Relaxed structures from a DFT study of O at the Σ7 (0001) twist grain boundary in hcp Ru

They can include metastable forms and reference structures, such as a clean host or a free molecule. Learned potentials proposed many of the starting structures, and made any amorphous part.

A periodic cell (1 O and 252 Ru atoms), relaxed in r2SCAN with the first 42 atoms held:
253
Lattice="12.3917 0 0 -6.1959 10.7316 0 0 0 25.8435" pbc="T T T"
Ru 8.261 0 1.094
Ru 2.065 3.577 1.094
Ru -4.131 7.154 1.094
Ru 5.596 0.525 1.155
Ru 2.943 1.006 1.155
Ru 0.365 1.547 1.186
Ru 10.049 2.046 1.155
Ru 7.354 2.487 1.186
Ru 4.674 3.119 1.186
Ru -0.6 4.102 1.155
Ru 9.139 4.584 1.155
Ru 6.561 5.124 1.186
Ru 3.853 5.623 1.155
Ru 1.158 6.065 1.186
Ru -1.523 6.697 1.186
Ru 5.596 7.679 1.155
Ru 2.943 8.161 1.155
Ru 0.365 8.702 1.186
Ru -2.343 9.2 1.155
Ru -5.039 9.642 1.186
Ru 4.674 10.274 1.186
Ru 4.131 0 24.749
Ru 6.796 0.525 24.688
Ru 9.449 1.006 24.688
Ru -0.365 1.547 24.658
Ru 2.343 2.046 24.688
Ru 5.038 2.487 24.658
Ru 7.718 3.119 24.658
Ru -2.065 3.577 24.749
Ru 0.6 4.102 24.688
Ru 3.253 4.584 24.688
Ru 5.831 5.124 24.658
Ru 8.539 5.623 24.688
Ru -1.158 6.065 24.658
Ru 1.522 6.697 24.658
Ru 4.131 7.154 24.749
Ru 6.796 7.679 24.688
Ru -2.943 8.161 24.688
Ru -0.365 8.702 24.658
Ru 2.343 9.2 24.688
Ru 5.038 9.642 24.658
Ru -4.674 10.274 24.658
Ru 3.231 2.552 3.247
Ru 7.675 4.072 3.25
Ru 5.875 9.199 3.246
Ru 4.124 0.001 3.295
Ru 1.481 0.495 3.254
Ru 11.213 1.04 3.251
Ru 8.557 1.528 3.251
Ru 5.876 2.044 3.253
Ru 0.585 3.078 3.255
Ru 10.32 3.58 3.288
Ru 5.019 4.618 3.251
Ru 2.362 5.106 3.252
Ru -0.321 5.623 3.251
Ru -2.966 6.131 3.252
Ru 6.781 6.653 3.252
Ru 4.124 7.155 3.295
Ru 1.479 7.649 3.253
Ru -1.177 8.196 3.254
Ru -3.834 8.683 3.253
Ru 3.23 9.706 3.25
Ru 0.584 10.232 3.254
Ru 8.251 0.001 5.357
Ru 5.593 0.509 5.378
Ru 2.948 1.023 5.379
Ru 0.292 1.534 5.374
Ru 10.012 2.05 5.373
Ru 7.36 2.55 5.385
Ru 4.706 3.074 5.381
Ru 2.06 3.582 5.36
Ru -0.605 4.096 5.373
Ru 9.136 4.601 5.37
Ru 6.486 5.111 5.385
Ru 3.823 5.626 5.376
Ru 1.165 6.127 5.392
Ru -1.49 6.653 5.385
Ru 8.251 7.157 5.359
Ru 5.595 7.664 5.372
Ru 2.942 8.178 5.375
Ru 0.292 8.689 5.387
Ru -2.373 9.205 5.38
Ru -5.028 9.701 5.385
Ru 4.703 10.221 5.386
Ru 1.483 0.489 7.493
Ru 11.16 1.018 7.481
Ru 8.536 1.535 7.532
Ru 5.871 2.047 7.524
Ru 3.233 2.559 7.529
Ru 0.579 3.103 7.493
Ru 10.3 3.586 7.543
Ru 7.656 4.085 7.519
Ru 5 4.604 7.522
Ru 2.348 5.109 7.538
Ru -0.323 5.624 7.525
Ru -2.974 6.128 7.529
Ru 6.768 6.646 7.529
Ru 4.119 7.158 7.549
Ru 1.459 7.662 7.524
Ru -1.193 8.192 7.524
Ru -3.855 8.69 7.54
Ru 5.881 9.193 7.519
Ru 3.224 9.707 7.536
Ru 0.575 10.224 7.535
Ru 4.111 0.006 7.561
Ru 0.282 1.542 9.425
Ru 8.241 0.006 9.614
Ru 9.985 2.055 9.639
Ru 2.029 3.576 9.618
Ru -1.516 6.67 9.642
Ru 8.242 7.149 9.61
Ru 4.689 10.234 9.65
Ru 5.587 0.504 9.666
Ru 2.921 1.022 9.684
Ru 7.339 2.54 9.657
Ru 4.684 3.084 9.658
Ru -0.606 4.083 9.655
Ru 9.132 4.6 9.659
Ru 6.488 5.11 9.663
Ru 3.818 5.634 9.653
Ru 1.155 6.119 9.652
Ru 5.59 7.652 9.655
Ru 2.941 8.176 9.656
Ru 0.297 8.69 9.66
Ru -2.386 9.206 9.662
Ru -5.034 9.708 9.675
O 0.368 1.577 11.373
Ru 5.788 2.036 11.734
Ru 7.69 4.035 11.732
Ru 5.004 4.66 11.73
Ru -0.408 5.67 11.701
Ru 1.489 7.617 11.727
Ru -1.165 8.236 11.729
Ru 5.808 9.164 11.727
Ru 3.231 9.698 11.742
Ru 4.17 0.008 11.825
Ru 8.481 1.54 11.771
Ru 3.251 2.589 11.77
Ru 10.295 3.612 11.823
Ru 2.369 5.137 11.753
Ru -2.955 6.116 11.755
Ru 6.783 6.628 11.763
Ru 4.135 7.183 11.834
Ru -3.866 8.618 11.755
Ru 0.594 10.198 11.761
Ru 10.978 0.99 11.851
Ru 1.702 0.271 11.981
Ru 0.613 3.383 12.029
Ru -4.109 7.144 14.021
Ru 2.085 10.726 14.022
Ru 3.883 1.537 14.089
Ru 6.589 2.031 14.101
Ru 9.164 2.566 14.088
Ru 2.171 3.568 14.09
Ru 4.715 4.048 14.127
Ru 7.388 4.667 14.114
Ru -2.311 5.106 14.081
Ru 0.388 5.582 14.091
Ru 2.981 6.149 14.087
Ru 5.622 6.63 14.085
Ru -1.486 7.609 14.116
Ru 1.185 8.233 14.111
Ru 3.885 8.695 14.073
Ru 6.57 9.196 14.11
Ru -3.217 9.727 14.061
Ru -0.565 10.197 14.089
Ru 10.912 0.482 14.18
Ru 1.202 1.089 14.226
Ru -0.615 3.008 14.153
Ru 6.809 0.501 16.179
Ru 9.447 1.025 16.208
Ru -0.296 1.533 16.246
Ru 2.412 2.061 16.218
Ru 5.056 2.538 16.191
Ru 7.704 3.081 16.181
Ru -2.051 3.58 16.246
Ru 0.618 4.076 16.201
Ru 3.273 4.612 16.204
Ru 5.914 5.112 16.188
Ru 8.592 5.628 16.189
Ru -1.141 6.108 16.18
Ru 1.508 6.653 16.172
Ru 4.154 7.16 16.227
Ru 6.814 7.66 16.179
Ru -2.934 8.172 16.186
Ru -0.289 8.683 16.182
Ru 2.393 9.203 16.185
Ru 5.052 9.681 16.205
Ru -4.682 10.22 16.208
Ru -2.041 10.728 16.222
Ru 10.925 0.499 18.335
Ru 1.2 1.021 18.343
Ru 3.861 1.526 18.322
Ru 6.517 2.042 18.322
Ru 9.162 2.554 18.318
Ru -0.576 3.072 18.331
Ru 2.086 3.58 18.306
Ru 4.74 4.082 18.325
Ru 7.393 4.603 18.321
Ru -2.342 5.113 18.317
Ru 0.321 5.621 18.32
Ru 2.97 6.136 18.313
Ru 5.623 6.646 18.308
Ru -4.113 7.153 18.296
Ru -1.459 7.656 18.318
Ru 1.196 8.178 18.317
Ru 3.849 8.683 18.317
Ru 6.516 9.194 18.331
Ru -3.219 9.703 18.312
Ru -0.573 10.221 18.31
Ru 2.077 10.726 18.297
Ru 6.798 0.508 20.469
Ru 9.447 1.022 20.473
Ru -0.291 1.533 20.464
Ru 2.377 2.046 20.471
Ru 5.033 2.55 20.463
Ru 7.685 3.072 20.46
Ru -2.056 3.577 20.488
Ru 0.604 4.088 20.474
Ru 3.257 4.6 20.47
Ru 5.907 5.111 20.458
Ru 8.569 5.623 20.469
Ru -1.164 6.127 20.459
Ru 1.49 6.649 20.458
Ru 4.142 7.153 20.487
Ru 6.799 7.661 20.467
Ru -2.939 8.175 20.469
Ru -0.289 8.686 20.455
Ru 2.372 9.199 20.469
Ru 5.031 9.7 20.463
Ru -4.704 10.222 20.465
Ru -2.053 10.73 20.486
Ru 10.91 0.493 22.593
Ru 1.176 1.038 22.595
Ru 3.833 1.526 22.592
Ru 6.516 2.042 22.592
Ru 9.16 2.55 22.594
Ru -0.586 3.076 22.593
Ru 2.072 3.576 22.552
Ru 4.716 4.071 22.593
Ru 7.372 4.616 22.593
Ru -2.364 5.104 22.592
Ru 0.319 5.62 22.592
Ru 2.964 6.128 22.592
Ru 5.61 6.652 22.592
Ru -4.125 7.153 22.551
Ru -1.48 7.648 22.592
Ru 1.175 8.193 22.592
Ru 3.832 8.679 22.592
Ru 6.516 9.196 22.595
Ru -3.23 9.705 22.59
Ru -0.586 10.229 22.592
Ru 2.07 10.729 22.551

A periodic cell (1 O and 251 Ru atoms), relaxed in r2SCAN with the first 42 atoms held:
252
Lattice="12.3917 0 0 -6.1959 10.7316 0 0 0 25.8435" pbc="T T T"
Ru 8.261 0 1.094
Ru 2.065 3.577 1.094
Ru -4.131 7.154 1.094
Ru 5.596 0.525 1.155
Ru 2.943 1.006 1.155
Ru 0.365 1.547 1.186
Ru 10.049 2.046 1.155
Ru 7.354 2.487 1.186
Ru 4.674 3.119 1.186
Ru -0.6 4.102 1.155
Ru 9.139 4.584 1.155
Ru 6.561 5.124 1.186
Ru 3.853 5.623 1.155
Ru 1.158 6.065 1.186
Ru -1.523 6.697 1.186
Ru 5.596 7.679 1.155
Ru 2.943 8.161 1.155
Ru 0.365 8.702 1.186
Ru -2.343 9.2 1.155
Ru -5.039 9.642 1.186
Ru 4.674 10.274 1.186
Ru 4.131 0 24.749
Ru 6.796 0.525 24.688
Ru 9.449 1.006 24.688
Ru -0.365 1.547 24.658
Ru 2.343 2.046 24.688
Ru 5.038 2.487 24.658
Ru 7.718 3.119 24.658
Ru -2.065 3.577 24.749
Ru 0.6 4.102 24.688
Ru 3.253 4.584 24.688
Ru 5.831 5.124 24.658
Ru 8.539 5.623 24.688
Ru -1.158 6.065 24.658
Ru 1.522 6.697 24.658
Ru 4.131 7.154 24.749
Ru 6.796 7.679 24.688
Ru -2.943 8.161 24.688
Ru -0.365 8.702 24.658
Ru 2.343 9.2 24.688
Ru 5.038 9.642 24.658
Ru -4.674 10.274 24.658
Ru 4.14 0.004 3.3
Ru 1.495 0.499 3.256
Ru 11.229 1.044 3.254
Ru 8.573 1.533 3.257
Ru 5.891 2.047 3.256
Ru 3.244 2.557 3.257
Ru 0.6 3.08 3.255
Ru -2.057 3.582 3.3
Ru 7.694 4.076 3.257
Ru 5.034 4.62 3.255
Ru 2.378 5.11 3.253
Ru -0.305 5.625 3.265
Ru -2.949 6.131 3.256
Ru 6.799 6.657 3.257
Ru 4.142 7.158 3.298
Ru 1.494 7.653 3.254
Ru -1.162 8.197 3.253
Ru -3.819 8.686 3.258
Ru 5.89 9.202 3.254
Ru 3.245 9.71 3.257
Ru 0.601 10.232 3.259
Ru 8.28 0.007 5.366
Ru 5.624 0.516 5.383
Ru 2.973 1.03 5.383
Ru 0.323 1.541 5.391
Ru 10.05 2.053 5.383
Ru 7.395 2.557 5.394
Ru 4.738 3.08 5.39
Ru 2.085 3.585 5.376
Ru -0.573 4.095 5.38
Ru 9.171 4.608 5.4
Ru 6.521 5.118 5.394
Ru 3.857 5.631 5.379
Ru 1.197 6.134 5.393
Ru -1.457 6.659 5.397
Ru -4.11 7.162 5.368
Ru 5.628 7.671 5.379
Ru 2.974 8.186 5.379
Ru 0.32 8.694 5.407
Ru -2.341 9.207 5.384
Ru -4.998 9.712 5.394
Ru 4.738 10.234 5.389
Ru 1.508 0.523 7.533
Ru 11.248 1.038 7.529
Ru 8.589 1.542 7.542
Ru 5.926 2.057 7.529
Ru 3.272 2.57 7.538
Ru 0.613 3.083 7.54
Ru 7.708 4.095 7.54
Ru 5.052 4.616 7.529
Ru 2.398 5.124 7.534
Ru -0.276 5.641 7.544
Ru -2.915 6.148 7.548
Ru 6.82 6.657 7.546
Ru 1.51 7.672 7.53
Ru -1.151 8.187 7.54
Ru -3.806 8.698 7.55
Ru 5.925 9.212 7.53
Ru 3.275 9.726 7.537
Ru 0.618 10.233 7.546
Ru 4.16 0.01 7.56
Ru -2.032 3.589 7.564
Ru 4.167 7.17 7.553
Ru 8.295 0.011 9.623
Ru 2.091 3.603 9.616
Ru -0.567 4.125 9.64
Ru 1.201 6.151 9.632
Ru -4.091 7.167 9.627
Ru 3.012 8.204 9.644
Ru 5.64 0.52 9.663
Ru 3.001 1.044 9.661
Ru 0.359 1.562 9.671
Ru 10.072 2.061 9.666
Ru 7.411 2.551 9.67
Ru 4.75 3.099 9.661
Ru 9.211 4.626 9.688
Ru 6.552 5.121 9.668
Ru 3.88 5.64 9.66
Ru -1.419 6.653 9.7
Ru 5.651 7.668 9.668
Ru 0.346 8.695 9.679
Ru -2.334 9.217 9.672
Ru -4.991 9.716 9.671
Ru 4.749 10.253 9.669
Ru 1.566 0.489 11.739
Ru 11.307 1.124 11.742
Ru 5.869 2.057 11.733
Ru 7.763 4.041 11.742
Ru 5.08 4.685 11.74
Ru 2.422 5.148 11.73
Ru 1.599 7.679 11.723
Ru 5.885 9.209 11.739
Ru 8.623 1.55 11.755
Ru 3.305 2.591 11.76
Ru 0.6 3.093 11.779
Ru -2.898 6.171 11.796
Ru 6.87 6.629 11.775
Ru 4.152 7.152 11.823
Ru -1.126 8.29 11.766
Ru -3.824 8.695 11.759
Ru 3.28 9.715 11.763
Ru 0.617 10.227 11.771
Ru -2.013 10.723 11.826
Ru 10.29 3.524 11.86
O 0.448 5.104 12.111
Ru 2.061 3.536 14.037
Ru 8.237 7.138 14.024
Ru 2.031 10.703 14.014
Ru 10.818 0.428 14.098
Ru 1.112 1.062 14.109
Ru 3.806 1.512 14.077
Ru 6.511 2.011 14.116
Ru 9.09 2.56 14.092
Ru -0.655 3.013 14.069
Ru 4.632 4.012 14.1
Ru 7.301 4.65 14.106
Ru -2.406 5.096 14.083
Ru 0.251 5.564 14.064
Ru 2.914 6.139 14.076
Ru 5.558 6.61 14.065
Ru -1.577 7.575 14.089
Ru 1.107 8.213 14.077
Ru 3.81 8.67 14.083
Ru 6.515 9.165 14.117
Ru -3.289 9.714 14.078
Ru -0.632 10.19 14.075
Ru 1.429 6.635 16.138
Ru 6.753 0.481 16.182
Ru 9.396 1.009 16.179
Ru -0.355 1.518 16.177
Ru 2.327 2.035 16.169
Ru 4.986 2.522 16.175
Ru 7.638 3.068 16.181
Ru 10.287 3.561 16.223
Ru 0.545 4.069 16.158
Ru 3.201 4.592 16.174
Ru 5.841 5.095 16.181
Ru 8.517 5.613 16.187
Ru -1.219 6.102 16.174
Ru 4.093 7.136 16.215
Ru 6.749 7.638 16.183
Ru -2.995 8.168 16.182
Ru -0.354 8.67 16.175
Ru 2.324 9.181 16.168
Ru 4.986 9.678 16.175
Ru -4.747 10.22 16.178
Ru -2.099 10.715 16.219
Ru 10.882 0.493 18.314
Ru 1.146 1.015 18.314
Ru 3.802 1.519 18.3
Ru 6.466 2.029 18.315
Ru 9.116 2.541 18.305
Ru -0.617 3.056 18.298
Ru 2.03 3.567 18.278
Ru 4.685 4.07 18.311
Ru 7.339 4.592 18.318
Ru -2.393 5.095 18.305
Ru 0.269 5.608 18.309
Ru 2.914 6.121 18.299
Ru 5.571 6.632 18.303
Ru 8.229 7.144 18.288
Ru -1.508 7.644 18.31
Ru 1.147 8.162 18.301
Ru 3.802 8.671 18.298
Ru 6.465 9.186 18.314
Ru -3.273 9.698 18.305
Ru -0.621 10.209 18.303
Ru 2.035 10.715 18.284
Ru 1.457 6.641 20.447
Ru 6.767 0.5 20.462
Ru 9.419 1.014 20.462
Ru -0.322 1.526 20.452
Ru 2.342 2.04 20.459
Ru 4.998 2.542 20.452
Ru 7.654 3.064 20.451
Ru 10.306 3.569 20.478
Ru 0.571 4.079 20.462
Ru 3.223 4.592 20.458
Ru 5.873 5.103 20.454
Ru 8.537 5.615 20.462
Ru -1.197 6.119 20.45
Ru 4.109 7.146 20.477
Ru 6.766 7.656 20.462
Ru -2.972 8.169 20.461
Ru -0.321 8.679 20.451
Ru 2.341 9.191 20.46
Ru 4.998 9.696 20.451
Ru -4.737 10.219 20.45
Ru -2.085 10.724 20.478
Ru 2.054 3.573 22.544
Ru 8.25 7.15 22.545
Ru 2.054 10.726 22.545
Ru 10.896 0.49 22.588
Ru 1.161 1.035 22.588
Ru 3.817 1.523 22.587
Ru 6.5 2.038 22.588
Ru 9.144 2.546 22.588
Ru -0.602 3.072 22.585
Ru 4.699 4.067 22.588
Ru 7.357 4.612 22.589
Ru -2.379 5.1 22.588
Ru 0.305 5.616 22.59
Ru 2.948 6.124 22.587
Ru 5.593 6.649 22.587
Ru -1.496 7.645 22.588
Ru 1.16 8.188 22.587
Ru 3.817 8.677 22.586
Ru 6.5 9.193 22.588
Ru -3.247 9.7 22.587
Ru -0.603 10.226 22.587

A periodic cell (1 O and 252 Ru atoms), relaxed in r2SCAN with the first 42 atoms held:
253
Lattice="12.3917 0 0 -6.1959 10.7316 0 0 0 25.8435" pbc="T T T"
Ru 8.261 0 1.094
Ru 2.065 3.577 1.094
Ru -4.131 7.154 1.094
Ru 5.596 0.525 1.155
Ru 2.943 1.006 1.155
Ru 0.365 1.547 1.186
Ru 10.049 2.046 1.155
Ru 7.354 2.487 1.186
Ru 4.674 3.119 1.186
Ru -0.6 4.102 1.155
Ru 9.139 4.584 1.155
Ru 6.561 5.124 1.186
Ru 3.853 5.623 1.155
Ru 1.158 6.065 1.186
Ru -1.523 6.697 1.186
Ru 5.596 7.679 1.155
Ru 2.943 8.161 1.155
Ru 0.365 8.702 1.186
Ru -2.343 9.2 1.155
Ru -5.039 9.642 1.186
Ru 4.674 10.274 1.186
Ru 4.131 0 24.749
Ru 6.796 0.525 24.688
Ru 9.449 1.006 24.688
Ru -0.365 1.547 24.658
Ru 2.343 2.046 24.688
Ru 5.038 2.487 24.658
Ru 7.718 3.119 24.658
Ru -2.065 3.577 24.749
Ru 0.6 4.102 24.688
Ru 3.253 4.584 24.688
Ru 5.831 5.124 24.658
Ru 8.539 5.623 24.688
Ru -1.158 6.065 24.658
Ru 1.522 6.697 24.658
Ru 4.131 7.154 24.749
Ru 6.796 7.679 24.688
Ru -2.943 8.161 24.688
Ru -0.365 8.702 24.658
Ru 2.343 9.2 24.688
Ru 5.038 9.642 24.658
Ru -4.674 10.274 24.658
Ru 1.482 0.493 3.25
Ru 5.876 9.195 3.25
Ru 11.217 1.036 3.25
Ru 8.561 1.524 3.254
Ru 5.878 2.041 3.252
Ru 3.232 2.549 3.252
Ru 0.587 3.074 3.253
Ru 10.323 3.574 3.295
Ru 7.68 4.069 3.252
Ru 5.021 4.614 3.251
Ru 2.364 5.101 3.252
Ru -0.319 5.619 3.256
Ru -2.963 6.127 3.252
Ru 6.784 6.651 3.251
Ru 4.126 7.152 3.293
Ru 1.482 7.646 3.251
Ru -1.175 8.191 3.252
Ru -3.832 8.679 3.252
Ru 3.232 9.703 3.253
Ru 0.588 10.227 3.254
Ru -2.069 10.729 3.295
Ru 5.601 0.502 5.374
Ru 2.95 1.016 5.376
Ru 0.296 1.524 5.382
Ru 10.023 2.041 5.378
Ru 7.367 2.542 5.386
Ru 4.713 3.064 5.386
Ru 2.062 3.569 5.368
Ru -0.597 4.083 5.375
Ru 9.143 4.594 5.379
Ru 6.494 5.104 5.382
Ru 3.831 5.617 5.372
Ru 1.169 6.12 5.387
Ru -1.486 6.645 5.386
Ru 8.254 7.148 5.358
Ru 5.598 7.657 5.373
Ru 2.945 8.171 5.377
Ru 0.295 8.681 5.39
Ru -2.368 9.195 5.373
Ru -5.026 9.697 5.38
Ru 4.709 10.218 5.384
Ru 2.059 10.726 5.359
Ru 1.47 0.493 7.512
Ru 11.201 1.011 7.515
Ru 8.551 1.521 7.536
Ru 5.887 2.033 7.524
Ru 3.24 2.542 7.526
Ru 0.576 3.049 7.521
Ru 10.317 3.567 7.541
Ru 7.665 4.071 7.526
Ru 5.015 4.594 7.517
Ru 2.363 5.101 7.521
Ru -0.317 5.615 7.528
Ru -2.97 6.122 7.532
Ru 6.773 6.636 7.53
Ru 4.123 7.148 7.548
Ru 1.465 7.65 7.522
Ru -1.193 8.173 7.527
Ru -3.847 8.678 7.52
Ru 5.881 9.188 7.516
Ru 3.23 9.698 7.536
Ru 0.581 10.213 7.536
Ru -2.074 10.72 7.549
Ru 0.301 1.498 9.633
Ru 2.085 3.534 9.579
Ru -0.6 4.05 9.635
Ru 3.844 5.617 9.636
Ru 1.182 6.121 9.62
Ru 8.229 7.151 9.607
Ru -5.039 9.674 9.645
Ru 2.054 10.723 9.619
Ru 5.592 0.488 9.657
Ru 2.953 1.014 9.658
Ru 10.021 2.049 9.653
Ru 7.357 2.518 9.661
Ru 4.705 3.068 9.661
Ru 9.139 4.577 9.652
Ru 6.498 5.099 9.653
Ru -1.506 6.642 9.661
Ru 5.586 7.652 9.655
Ru 2.937 8.163 9.654
Ru 0.299 8.679 9.657
Ru -2.397 9.202 9.651
Ru 4.692 10.218 9.659
O 0.542 4.804 11.254
Ru 1.508 0.44 11.7
Ru 11.208 1.057 11.708
Ru 5.816 2.017 11.734
Ru 7.693 4.014 11.732
Ru 5.023 4.638 11.718
Ru -3.106 6.106 11.71
Ru 1.492 7.654 11.745
Ru -1.195 8.291 11.693
Ru 5.825 9.178 11.727
Ru 4.106 0.013 11.838
Ru 8.549 1.527 11.767
Ru 3.267 2.547 11.765
Ru 0.592 2.869 11.842
Ru 2.453 5.141 11.793
Ru 6.749 6.635 11.764
Ru 4.089 7.137 11.83
Ru -3.9 8.678 11.773
Ru 3.235 9.692 11.761
Ru 0.58 10.196 11.759
Ru 10.261 3.574 11.854
Ru -0.741 5.914 12.16
Ru 8.258 0.009 14.01
Ru 2.079 3.597 14.045
Ru -4.147 7.183 14.031
Ru 10.885 0.487 14.108
Ru 1.163 1.123 14.099
Ru 3.872 1.537 14.085
Ru 6.573 2.056 14.104
Ru 9.142 2.589 14.086
Ru -0.596 3.061 14.116
Ru 4.681 4.057 14.114
Ru 7.368 4.688 14.111
Ru -2.35 5.114 14.083
Ru 2.954 6.168 14.099
Ru 5.615 6.656 14.091
Ru -1.48 7.677 14.14
Ru 1.183 8.247 14.137
Ru 3.872 8.705 14.081
Ru 6.571 9.207 14.111
Ru -3.239 9.727 14.078
Ru -0.584 10.213 14.087
Ru 0.43 5.617 14.222
Ru 4.142 0.011 16.225
Ru 6.799 0.52 16.178
Ru 9.442 1.041 16.181
Ru -0.304 1.543 16.188
Ru 2.382 2.059 16.186
Ru 5.036 2.553 16.178
Ru 7.689 3.1 16.184
Ru -2.063 3.601 16.227
Ru 0.603 4.074 16.216
Ru 3.249 4.616 16.198
Ru 5.891 5.127 16.181
Ru 8.573 5.646 16.192
Ru -1.167 6.132 16.209
Ru 1.517 6.689 16.225
Ru 4.146 7.173 16.232
Ru 6.8 7.674 16.186
Ru -2.95 8.192 16.187
Ru -0.295 8.707 16.201
Ru 2.388 9.225 16.191
Ru 5.037 9.711 16.18
Ru -4.698 10.251 16.183
Ru 8.269 0.015 18.292
Ru 10.919 0.516 18.32
Ru 1.186 1.037 18.32
Ru 3.844 1.541 18.309
Ru 6.505 2.055 18.317
Ru 9.154 2.565 18.308
Ru -0.589 3.074 18.325
Ru 2.079 3.584 18.302
Ru 4.728 4.092 18.322
Ru 7.38 4.616 18.32
Ru -2.357 5.12 18.319
Ru 0.308 5.63 18.334
Ru 2.969 6.143 18.32
Ru 5.614 6.656 18.312
Ru -4.123 7.167 18.303
Ru -1.472 7.674 18.328
Ru 1.188 8.2 18.337
Ru 3.845 8.699 18.313
Ru 6.505 9.211 18.319
Ru -3.235 9.719 18.306
Ru -0.583 10.237 18.311
Ru 4.136 0.007 20.485
Ru 6.793 0.518 20.468
Ru 9.443 1.03 20.468
Ru -0.297 1.538 20.459
Ru 2.368 2.052 20.469
Ru 5.025 2.556 20.457
Ru 7.679 3.079 20.457
Ru -2.062 3.584 20.484
Ru 0.598 4.091 20.468
Ru 3.25 4.606 20.473
Ru 5.899 5.117 20.458
Ru 8.56 5.63 20.468
Ru -1.173 6.135 20.464
Ru 1.487 6.657 20.46
Ru 4.138 7.163 20.486
Ru 6.793 7.672 20.468
Ru -2.948 8.186 20.468
Ru -0.297 8.698 20.459
Ru 2.37 9.21 20.47
Ru 5.025 9.712 20.457
Ru -4.711 10.233 20.458
Ru 8.263 0.004 22.551
Ru 10.908 0.498 22.592
Ru 1.173 1.042 22.592
Ru 3.83 1.53 22.591
Ru 6.512 2.047 22.591
Ru 9.157 2.555 22.591
Ru -0.59 3.078 22.592
Ru 2.067 3.58 22.551
Ru 4.713 4.074 22.593
Ru 7.368 4.618 22.592
Ru -2.367 5.107 22.589
Ru 0.316 5.623 22.591
Ru 2.962 6.132 22.592
Ru 5.607 6.656 22.592
Ru -4.129 7.157 22.551
Ru -1.484 7.653 22.592
Ru 1.173 8.197 22.593
Ru 3.83 8.685 22.592
Ru 6.512 9.201 22.592
Ru -3.235 9.709 22.591
Ru -0.59 10.234 22.591
